Relaxed surfaces of MgZr2O5 (Cmcm)

Miller indices refer to the conventional cell with roughly a = 4.0 Å, b = 10.4 Å, c = 10.4 Å. A slab's termination, or an adsorbate's site, needn't be the most stable one. Unless it was free, the lattice is the bulk crystal's, which may come from another functional.

A (110) slab with H added as an adsorbate (HMg4O20Zr8, net moment 1 μB), relaxed in r2SCAN with the first 16 atoms held:
33
Lattice="5.5554 0 0 0 10.4573 0 0 0 20.9762" pbc="T T F"
O 1.288 5.934 6.346
O 1.288 9.752 6.346
O 2.06 2.614 6.528
Zr 2.711 0.686 6.928
Zr 2.711 4.542 6.928
Mg 2.284 7.843 6.856
O 3.698 6.436 7.147
O 3.698 9.25 7.147
O 4.603 1.19 7.562
O 4.603 4.039 7.562
Zr 5.459 5.952 7.89
Zr 5.459 9.734 7.89
Mg 0.37 2.614 8.069
O 0.815 7.843 8.239
O 1.531 0.721 8.514
O 1.531 4.508 8.514
O 5.375 5.925 10.017
O 5.234 9.747 9.953
O 0.448 2.639 10.18
Mg 0.895 7.818 10.46
Zr 1.376 4.507 10.594
Zr 1.301 0.726 10.672
O 2.206 9.296 10.9
O 3.226 4.069 11.111
O 2.092 6.394 11.246
O 3.033 1.227 11.457
Zr 4.071 9.773 11.545
Mg 4.482 2.573 11.558
Zr 3.995 6.005 11.63
O 4.773 7.902 11.901
O 5.476 0.743 12.147
O 0.028 4.283 12.305
H 0.348 4.452 13.196

A (110) slab with H added as an adsorbate (HMg4O20Zr8, net moment 1 μB), relaxed in r2SCAN with the first 16 atoms held:
33
Lattice="5.5554 0 0 0 10.4573 0 0 0 20.9762" pbc="T T F"
O 1.288 5.934 6.346
O 1.288 9.752 6.346
O 2.06 2.614 6.528
Zr 2.711 0.686 6.928
Zr 2.711 4.542 6.928
Mg 2.284 7.843 6.856
O 3.698 6.436 7.147
O 3.698 9.25 7.147
O 4.603 1.19 7.562
O 4.603 4.039 7.562
Zr 5.459 5.952 7.89
Zr 5.459 9.734 7.89
Mg 0.37 2.614 8.069
O 0.815 7.843 8.239
O 1.531 0.721 8.514
O 1.531 4.508 8.514
O 5.272 5.977 9.979
O 5.343 9.636 10.021
O 0.462 2.645 10.153
Mg 1.034 7.895 10.358
Zr 1.324 0.717 10.659
Zr 1.333 4.49 10.656
O 2.28 6.392 10.89
O 2.286 9.321 10.94
O 3.118 4.027 11.401
O 3.058 1.279 11.458
Zr 4.099 5.843 11.539
Mg 4.544 2.622 11.638
Zr 4.065 9.932 11.644
O 5.08 7.757 12.035
O 5.537 0.867 12.133
O 5.535 4.485 12.163
H 5.357 7.916 12.947

A (110) slab with H added as an adsorbate (HMg4O20Zr8, net moment 1 μB), relaxed in r2SCAN with the first 16 atoms held:
33
Lattice="5.5554 0 0 0 10.4573 0 0 0 20.9762" pbc="T T F"
O 1.288 5.934 6.346
O 1.288 9.752 6.346
O 2.06 2.614 6.528
Zr 2.711 0.686 6.928
Zr 2.711 4.542 6.928
Mg 2.284 7.843 6.856
O 3.698 6.436 7.147
O 3.698 9.25 7.147
O 4.603 1.19 7.562
O 4.603 4.039 7.562
Zr 5.459 5.952 7.89
Zr 5.459 9.734 7.89
Mg 0.37 2.614 8.069
O 0.815 7.843 8.239
O 1.531 0.721 8.514
O 1.531 4.508 8.514
O 5.324 6.063 10.016
O 5.306 9.639 9.994
O 0.471 2.606 10.175
Mg 1.098 7.827 10.268
Zr 1.353 0.728 10.68
Zr 1.348 4.503 10.677
O 2.293 9.302 10.843
O 2.302 6.375 10.87
O 3.103 4.011 11.44
O 3.102 1.197 11.469
Mg 4.534 2.609 11.642
Zr 4.111 5.89 11.622
Zr 4.122 9.767 11.575
O 5.54 4.458 12.149
O 5.541 0.727 12.157
O 4.648 7.871 12.17
H 4.107 6.929 13.47

A (110) slab with H added as an adsorbate (HMg4O20Zr8, net moment 1 μB), relaxed in HSE06+D4 with the first 16 atoms held:
33
Lattice="5.5554 0 0 0 10.4573 0 0 0 20.9762" pbc="T T F"
O 1.288 5.934 6.346
O 1.288 9.752 6.346
O 2.06 2.614 6.528
Zr 2.711 0.686 6.928
Zr 2.711 4.542 6.928
Mg 2.284 7.843 6.856
O 3.698 6.436 7.147
O 3.698 9.25 7.147
O 4.603 1.19 7.562
O 4.603 4.039 7.562
Zr 5.459 5.952 7.89
Zr 5.459 9.734 7.89
Mg 0.37 2.614 8.069
O 0.815 7.843 8.239
O 1.531 0.721 8.514
O 1.531 4.508 8.514
O 5.238 9.763 9.929
O 5.377 5.909 9.994
O 0.459 2.639 10.171
Mg 0.908 7.817 10.437
Zr 1.375 4.506 10.576
Zr 1.296 0.722 10.65
O 2.2 9.305 10.881
O 3.213 4.071 11.101
O 2.096 6.387 11.192
O 3.036 1.219 11.399
Mg 4.47 2.57 11.508
Zr 4.067 9.777 11.5
Zr 3.992 6.006 11.58
O 4.755 7.906 11.837
O 5.464 0.733 12.109
O 0.026 4.295 12.266
H 0.322 4.459 13.163
